Relaxed structures from a DFT study of the aqueous equilibrium [PbCl3(H2O)]⁻ + Cl⁻ ⇌ [PbCl4]²⁻ + H2O

They can include metastable forms and fragments. Learned potentials proposed many of the starting structures.

A dissolved species (4 Cl and 1 Pb atoms, charge -2, singlet), relaxed in B3LYP-D4 in a continuum of water:
5
pbc="F F F"
Pb 0.041 -0.089 0.573
Cl -2.348 -1.751 0.871
Cl 1.026 -1.473 -1.562
Cl 2.46 1.485 1.055
Cl -1.18 1.827 -0.937

A dissolved species (4 Cl, 2 H, 1 O and 1 Pb atoms, charge -2, singlet), relaxed in B3LYP-D4 in a continuum of water:
8
pbc="F F F"
Pb 0.069 -1.143 -0.67
Cl -0.612 0.146 -3.055
Cl 0.923 -1.208 2.254
Cl -2.676 -0.295 0.369
Cl 2.753 -0.669 -1.266
O 0.05 1.198 0.47
H -0.923 1.15 0.598
H 0.415 0.822 1.301

A dissolved species (4 Cl and 1 Pb atoms, charge -2, singlet), relaxed in B3LYP-D4 in a continuum of water:
5
pbc="F F F"
Pb -0.003 -0.321 -0.511
Cl 1.552 -0.487 1.721
Cl -1.491 1.77 0.401
Cl -1.909 -2.353 0.382
Cl 1.851 1.391 -1.993

A dissolved species with 12 outer waters (4 Cl, 24 H, 12 O and 1 Pb atoms, charge -2, singlet), relaxed in B3LYP-D4 in a continuum of water:
41
pbc="F F F"
Pb -0.438 0.913 2.758
Cl -3.147 0.357 1.897
Cl 0.767 -1.068 1.28
Cl 2.123 1.701 4.033
Cl -0.323 2.84 0.803
O 1.982 0.296 -1.371
H 2.262 1.204 -1.103
H 1.704 -0.122 -0.531
O -4.763 1.067 -2.582
H -5.255 0.367 -3.036
H -4.044 0.591 -2.098
O -0.464 0.125 -2.639
H -0.354 -0.779 -3.015
H 0.394 0.284 -2.176
O -2.751 -0.231 -1.221
H -2.708 0.071 -0.29
H -1.867 -0.05 -1.636
O 1.41 4.641 2.933
H 0.832 4.305 2.223
H 1.709 3.819 3.373
O -2.983 -2.959 -0.706
H -3.162 -2.963 0.262
H -2.947 -2.002 -0.941
O 2.642 2.815 -0.444
H 3.216 2.546 0.311
H 1.758 2.934 -0.043
O -0.291 -3.367 -0.842
H -1.277 -3.278 -0.768
H 0.053 -2.682 -0.238
O -0.009 -2.506 -3.425
H -0.727 -2.93 -3.917
H -0.085 -2.864 -2.503
O 4.161 1.856 1.662
H 4.896 2.412 1.963
H 3.547 1.797 2.433
O 4.855 -0.654 0.664
H 4.637 0.221 1.056
H 5.438 -1.074 1.312
O -3.312 -2.792 2.064
H -3.288 -1.81 2.106
H -4.193 -3.03 2.392

A dissolved species with 12 outer waters (4 Cl, 26 H, 13 O and 1 Pb atoms, charge -2, singlet), relaxed in B3LYP-D4 in a continuum of water:
44
pbc="F F F"
Pb -0.161 -0.549 -0.499
Cl 2.306 -1.965 -1.302
Cl -0.41 0.352 -3.101
Cl -1.549 -2.903 -0.879
Cl -2.75 0.764 0.374
O 1.516 0.752 2.29
H 1.073 -0.124 2.392
H 0.795 1.39 2.074
O -0.461 2.586 1.654
H -0.198 3.091 0.839
H -1.229 2.05 1.365
O 1.635 -4.864 -2.705
H 1.804 -3.969 -2.356
H 1.64 -5.434 -1.905
O -1.127 4.279 3.724
H -0.429 4.162 4.386
H -0.877 3.67 2.988
O -4.146 3.905 -3.533
H -3.417 3.538 -2.98
H -3.927 4.844 -3.633
O 3.174 0.779 0.124
H 2.576 0.757 0.916
H 3.088 -0.113 -0.266
O 1.606 -6.346 -0.291
H 1.434 -5.532 0.239
H 2.496 -6.629 -0.032
O -2.445 -1.913 2.123
H -2.675 -1.034 1.758
H -2.343 -2.459 1.319
O 1.006 -3.881 0.867
H 0.14 -3.791 0.418
H 1.596 -3.345 0.292
O -2.11 2.826 -1.982
H -1.611 2.151 -2.491
H -2.466 2.309 -1.228
O 0.142 3.898 -0.649
H 0.857 3.361 -1.072
H -0.666 3.64 -1.145
O 2.011 2.278 -1.867
H 1.397 1.674 -2.327
H 2.421 1.731 -1.15
O 0.312 -1.724 2.643
H -0.664 -1.744 2.519
H 0.636 -2.467 2.092
